Relaxed surfaces of LiNi5N6Ca6 (Pmmm)

Miller indices refer to the conventional cell with roughly a = 11.0 Å, b = 3.5 Å, c = 6.9 Å. A slab's termination, or an adsorbate's site, needn't be the most stable one. Unless it was free, the lattice is the bulk crystal's, which may come from another functional.

A (100) slab (24 Ca, 4 Li, 24 N and 20 Ni atoms), relaxed in r2SCAN with the first 24 atoms held:
72
Lattice="6.8864 0 0 0 14.1028 0 0 0 24.1069" pbc="T T F"
Ca 1.712 1.763 11.103
Ca 5.175 1.763 11.103
N 0 3.529 11.103
Ca 1.714 5.289 11.103
Ca 5.172 5.289 11.103
N 0 7.048 11.103
Ca 1.712 8.814 11.103
Ca 5.175 8.814 11.103
N 0 10.581 11.103
Ca 1.714 12.34 11.103
Ca 5.172 12.34 11.103
N 0 14.099 11.103
Ni 3.443 0.007 12.889
N 3.443 1.763 12.892
Ni 0 3.528 12.882
Ni 3.443 3.519 12.889
N 3.443 5.289 12.896
Ni 0 7.049 12.882
Ni 3.443 7.058 12.889
N 3.443 8.814 12.892
Ni 0 10.58 12.882
Ni 3.443 10.57 12.889
N 3.443 12.34 12.896
Ni 0 14.1 12.882
Ca 1.596 1.763 7.502
Ca 5.29 1.763 7.502
Ca 1.587 5.289 7.508
Ca 5.299 5.289 7.508
Ca 1.596 8.814 7.502
Ca 5.29 8.814 7.502
Ca 1.587 12.34 7.508
Ca 5.299 12.34 7.508
N 0 3.527 7.559
N 0 7.05 7.559
N 0 10.579 7.559
N 0 14.101 7.559
Ni 3.443 0.004 9.152
N 3.443 1.763 9.177
Ni 3.443 3.522 9.152
N 3.443 5.289 9.165
Ni 3.443 7.055 9.152
N 3.443 8.814 9.177
Ni 3.443 10.574 9.152
N 3.443 12.34 9.165
Ni 0 3.528 9.343
Ni 0 7.049 9.343
Ni 0 10.58 9.343
Ni 0 14.1 9.343
N 0 0 14.712
Ca 1.718 1.763 14.656
Ca 5.168 1.763 14.656
N 0 3.526 14.712
Ca 1.719 5.289 14.658
Ca 5.167 5.289 14.658
N 0 7.052 14.712
Ca 1.718 8.814 14.656
Ca 5.168 8.814 14.656
N 0 10.577 14.712
Ca 1.719 12.34 14.658
Ca 5.167 12.34 14.658
Ni 3.443 0 16.484
N 3.443 1.763 16.476
Ni 3.443 3.526 16.484
N 3.443 5.288 16.479
Ni 3.443 7.051 16.484
N 3.443 8.814 16.476
Ni 3.443 10.577 16.484
N 3.443 12.34 16.479
Li 0 3.529 16.58
Li 0 7.049 16.58
Li 0 10.58 16.58
Li 0 14.1 16.58

A (100) slab (24 Ca, 4 Li, 24 N and 20 Ni atoms, net moment 1 μB), relaxed in r2SCAN with the first 36 atoms held:
72
Lattice="6.8864 0 0 0 14.1028 0 0 0 26.0084" pbc="T T F"
Ni 3.443 0.007 11.218
N 3.443 1.763 11.215
Ni 0 3.528 11.224
Ni 3.443 3.519 11.218
N 3.443 5.289 11.211
Ni 0 7.049 11.224
Ni 3.443 7.058 11.218
N 3.443 8.814 11.215
Ni 0 10.58 11.224
Ni 3.443 10.57 11.218
N 3.443 12.34 11.211
Ni 0 14.1 11.224
Ca 1.712 1.763 13.004
Ca 5.175 1.763 13.004
N 0 3.529 13.004
Ca 1.714 5.289 13.004
Ca 5.172 5.289 13.004
N 0 7.048 13.004
Ca 1.712 8.814 13.004
Ca 5.175 8.814 13.004
N 0 10.581 13.004
Ca 1.714 12.34 13.004
Ca 5.172 12.34 13.004
N 0 14.099 13.004
Ni 3.443 0.007 14.79
N 3.443 1.763 14.794
Ni 0 3.528 14.784
Ni 3.443 3.519 14.79
N 3.443 5.289 14.797
Ni 0 7.049 14.784
Ni 3.443 7.058 14.79
N 3.443 8.814 14.794
Ni 0 10.58 14.784
Ni 3.443 10.57 14.79
N 3.443 12.34 14.797
Ni 0 14.1 14.784
Li 0 10.731 7.495
Li 0 13.932 7.497
N 0 0.015 9.369
N 0 3.538 9.435
Ca 1.594 5.282 9.447
Ca 5.292 5.282 9.447
N 0 7.039 9.43
N 0 10.566 9.376
Ca 1.618 1.815 9.515
Ca 5.268 1.815 9.515
Ca 1.616 8.777 9.517
Ca 5.271 8.777 9.517
Ca 1.638 12.332 9.558
Ca 5.248 12.332 9.558
N 0 3.527 16.525
N 0 7.051 16.525
N 0 0.013 16.606
Ca 1.697 1.828 16.597
Ca 5.189 1.828 16.597
Ca 1.697 8.749 16.597
Ca 5.189 8.749 16.597
N 0 10.563 16.607
Ca 1.714 12.339 16.561
Ca 5.172 12.339 16.561
Ca 1.643 5.289 16.712
Ca 5.243 5.289 16.712
Ni 3.443 0.002 18.386
N 3.443 1.764 18.378
Ni 3.443 3.529 18.406
N 3.443 5.288 18.402
Ni 3.443 7.048 18.406
N 3.443 8.813 18.378
Ni 3.443 10.574 18.387
N 3.443 12.34 18.371
Li 0 0.106 18.504
Li 0 10.471 18.504
